Relaxed structures from a DFT study of the gas-phase addition MoO2I2 + HCl → MoO(OH)ClI2

They can include metastable forms and fragments. Learned potentials proposed many of the starting structures.

A free molecule (1 Cl, 1 H, 2 I, 1 Mo and 2 O atoms, singlet), relaxed in ωB97X-D3(BJ):
7
pbc="F F F"
Mo 0.36 -0.122 -0.189
Cl 0.996 1.3 -1.818
I -0.994 -0.076 2.15
I 2.235 0.816 1.387
O -1.383 -0.306 -0.764
H -2.194 0 -0.331
O 0.981 -1.613 -0.434
